Relaxed structures: Fm-3m SrS(100) on Pnma SrCaSn(001)

7 cells of SrS(100) on 3 of SrCaSn(001), with [01-3] along [1-10]; the film is strained by +3.6% and −1.4% in the plane and −0.1% along its normal. The learned potential PET-MAD placed the film on the substrate, for up to three pairs of terminations. DFT then relaxed up to 6 Å on each side of the interface, with the rest of the substrate held and the rest of the film rigid, and the same atoms of each slab alone.

The interface (30 Ca, 42 S, 30 Sn and 72 Sr atoms), relaxed in r2SCAN+rVV10:
174
Lattice="5.1412 8.4172 0 -10.2823 8.4172 0 0 0 53.76" pbc="T T F"
Sr -1.285 3.979 6.902
Sr -6.426 12.396 6.902
Sr -1.285 12.396 6.902
Sn -8.996 10.487 7.632
Sn -3.855 10.487 7.632
Sn 1.286 10.487 7.632
Ca -3.862 7.352 7.733
Ca 1.279 7.352 7.733
Ca -3.862 15.769 7.733
Ca -1.285 1.185 9.198
Ca -6.427 9.602 9.198
Ca -1.285 9.602 9.198
Sn -6.43 6.388 9.467
Sn -1.289 6.388 9.467
Sn 3.852 6.388 9.467
Sr -3.856 4.063 10.285
Sr 1.285 4.063 10.285
Sr -3.856 12.48 10.285
Sr -8.996 8.272 11.538
Sr -3.855 8.272 11.538
Sr 1.287 8.272 11.538
Sn -1.285 2.221 12.265
Sn -6.426 10.638 12.265
Sn -1.285 10.638 12.265
Ca -6.426 5.463 12.638
Ca -1.285 5.463 12.638
Ca -6.426 13.88 12.638
Ca 1.285 2.954 13.998
Ca -3.856 11.371 13.998
Ca 1.285 11.371 13.998
Sn -3.856 6.196 14.371
Sn 1.285 6.196 14.371
Sn -3.856 14.613 14.371
Sr -6.426 8.599 15.07
Sr -1.285 8.599 15.07
Sr 3.856 8.599 15.07
Sr -1.285 4.39 16.37
Sr -6.426 12.807 16.37
Sr -1.285 12.807 16.37
Sn -8.997 10.405 17.069
Sn -3.856 10.405 17.069
Sn 1.285 10.405 17.069
Ca -3.856 7.162 17.441
Ca 1.285 7.162 17.441
Ca -3.856 15.58 17.441
Ca -1.285 1.255 18.802
Ca -6.426 9.672 18.802
Ca -1.285 9.672 18.802
Sn -6.426 6.43 19.174
Sn -1.285 6.43 19.174
Sn 3.856 6.43 19.174
Sr -3.856 4.027 19.873
Sr 1.285 4.027 19.873
Sr -3.856 12.444 19.873
Sr -8.997 8.235 21.173
Sr -3.856 8.235 21.173
Sr 1.285 8.235 21.173
Sn -1.285 2.221 21.872
Sn -6.426 10.638 21.872
Sn -1.285 10.638 21.872
Ca -6.426 5.463 22.245
Ca -1.285 5.463 22.245
Ca -6.426 13.88 22.245
Ca 1.285 2.954 23.605
Ca -3.856 11.371 23.605
Ca 1.285 11.371 23.605
Sn -3.856 6.196 23.978
Sn 1.285 6.196 23.978
Sn -3.856 14.613 23.978
Sr -6.415 8.578 24.666
Sr -1.297 8.553 24.749
Sr 3.867 8.585 24.72
Sr -6.44 12.776 25.849
Sr -1.255 4.368 25.902
Sr -1.276 12.79 25.948
Sn 1.24 2.033 26.73
Sn 1.322 10.412 26.772
Sn -3.893 10.451 26.764
Ca 1.309 7.31 26.996
Ca -3.805 15.685 26.977
Ca -3.913 7.322 27.055
Sn -1.274 6.458 28.457
Sn -6.401 14.755 28.459
Ca -6.551 9.703 28.552
Ca -1.127 0.971 28.691
Sn -6.439 6.39 28.656
Ca -1.337 9.589 28.667
Sr -3.658 4.324 29.037
Sr -3.838 12.854 29.099
Sr 1.357 4.508 29.197
S -7.373 10.941 31.39
Sr -8.059 7.854 31.645
S -1.477 9.869 31.63
Sr -2.163 6.786 31.74
S -3.034 3.693 31.846
S 4.383 8.734 31.789
Sr 1.402 9.034 31.778
Sr -6.559 14.126 31.826
Sr -0.808 12.946 31.939
S 0.786 5.984 31.97
Sr -4.44 10.26 31.99
S -3.747 13.258 31.994
Sr -0.105 3.134 32.091
S -5.08 7.431 32.083
S -2.193 6.767 34.843
S -8.113 7.985 34.793
Sr 4.384 8.55 34.836
S 1.435 9.16 34.798
Sr -1.485 9.762 34.82
Sr -7.362 10.96 34.822
S -0.023 3.132 34.921
Sr -2.991 3.767 34.858
Sr 0.722 6.163 34.884
Sr -5.156 7.36 34.915
S -4.434 10.385 34.891
S -0.771 12.76 34.886
Sr -3.702 13.395 34.906
S -6.624 13.97 34.854
Sr -0.021 3.154 37.86
S -2.959 3.755 37.86
S 0.713 6.16 37.86
Sr -2.225 6.762 37.86
S -5.163 7.363 37.86
Sr -8.1 7.964 37.86
S 4.385 8.565 37.86
Sr 1.447 9.166 37.86
S -1.49 9.768 37.86
Sr -4.428 10.369 37.86
S -7.366 10.97 37.86
Sr -0.756 12.774 37.86
S -3.694 13.375 37.86
Sr -6.632 13.976 37.86
S -0.021 3.154 40.868
Sr -2.959 3.755 40.868
Sr 0.713 6.16 40.868
S -2.225 6.762 40.868
Sr -5.163 7.363 40.868
S -8.1 7.964 40.868
Sr 4.385 8.565 40.868
S 1.447 9.166 40.868
Sr -1.49 9.768 40.868
S -4.428 10.369 40.868
Sr -7.366 10.97 40.868
S -0.756 12.774 40.868
Sr -3.694 13.375 40.868
S -6.632 13.976 40.868
Sr -0.016 3.157 43.878
S -2.955 3.755 43.863
S 0.717 6.16 43.863
Sr -2.219 6.764 43.878
S -5.159 7.362 43.863
Sr -8.095 7.967 43.878
S 4.389 8.565 43.863
Sr 1.453 9.169 43.878
S -1.487 9.767 43.863
Sr -4.422 10.372 43.878
S -7.362 10.969 43.863
Sr -0.75 12.777 43.878
S -3.69 13.374 43.863
Sr -6.626 13.979 43.878
Sr -2.956 3.753 46.805
Sr 0.716 6.158 46.805
Sr -5.16 7.36 46.805
Sr 4.388 8.562 46.805
Sr -1.487 9.765 46.805
Sr -7.363 10.967 46.805
Sr -3.691 13.372 46.805
S -0.019 3.152 46.854
S -2.222 6.759 46.854
S -8.098 7.962 46.854
S 1.45 9.164 46.854
S -4.425 10.367 46.854
S -0.753 12.772 46.854
S -6.629 13.974 46.854

The strained slab of Fm-3m SrS(100) alone (42 S and 42 Sr atoms), relaxed in r2SCAN+rVV10:
84
Lattice="5.1412 8.4172 0 -10.2823 8.4172 0 0 0 28" pbc="T T F"
S -2.959 3.754 6.507
S 0.713 6.16 6.507
S -5.162 7.361 6.507
S 4.386 8.564 6.507
S -1.491 9.767 6.507
S -7.365 10.969 6.507
S -3.694 13.374 6.507
Sr -0.021 3.152 6.557
Sr -2.224 6.76 6.557
Sr -8.099 7.963 6.557
Sr 1.447 9.164 6.557
Sr -4.427 10.367 6.557
Sr -0.754 12.775 6.558
Sr -6.63 13.975 6.557
S -0.023 3.156 9.502
Sr -2.96 3.756 9.485
Sr 0.713 6.161 9.485
S -2.225 6.764 9.501
Sr -5.163 7.364 9.486
S -8.101 7.966 9.504
Sr 4.384 8.566 9.485
S 1.446 9.168 9.502
Sr -1.491 9.768 9.485
S -4.43 10.37 9.502
Sr -7.367 10.971 9.485
S -0.758 12.775 9.502
Sr -3.694 13.377 9.485
S -6.634 13.978 9.502
Sr -0.024 3.156 12.499
S -2.961 3.757 12.499
S 0.711 6.162 12.499
Sr -2.227 6.763 12.499
S -5.165 7.364 12.499
Sr -8.103 7.966 12.499
S 4.383 8.567 12.499
Sr 1.445 9.168 12.499
S -1.493 9.769 12.499
Sr -4.43 10.371 12.499
S -7.368 10.972 12.499
Sr -0.758 12.776 12.499
S -3.696 13.377 12.499
Sr -6.634 13.978 12.499
S -0.024 3.156 15.507
Sr -2.961 3.757 15.507
Sr 0.711 6.162 15.507
S -2.227 6.763 15.507
Sr -5.165 7.364 15.507
S -8.103 7.966 15.507
Sr 4.383 8.567 15.507
S 1.445 9.168 15.507
Sr -1.493 9.769 15.507
S -4.43 10.371 15.507
Sr -7.368 10.972 15.507
S -0.758 12.776 15.507
Sr -3.696 13.377 15.507
S -6.634 13.978 15.507
Sr -0.018 3.159 18.518
S -2.958 3.756 18.503
S 0.714 6.161 18.503
Sr -2.221 6.766 18.518
S -5.161 7.364 18.503
Sr -8.097 7.968 18.518
S 4.387 8.566 18.503
Sr 1.451 9.171 18.518
S -1.489 9.769 18.503
Sr -4.425 10.373 18.518
S -7.364 10.971 18.503
Sr -0.752 12.778 18.518
S -3.692 13.376 18.503
Sr -6.628 13.981 18.518
Sr -2.958 3.754 21.444
Sr 0.714 6.159 21.444
Sr -5.162 7.362 21.444
Sr 4.386 8.564 21.444
Sr -1.49 9.767 21.444
Sr -7.365 10.969 21.444
Sr -3.693 13.374 21.444
S -0.021 3.154 21.493
S -2.224 6.761 21.493
S -8.1 7.963 21.493
S 1.448 9.166 21.493
S -4.428 10.368 21.493
S -0.755 12.773 21.493
S -6.631 13.976 21.493
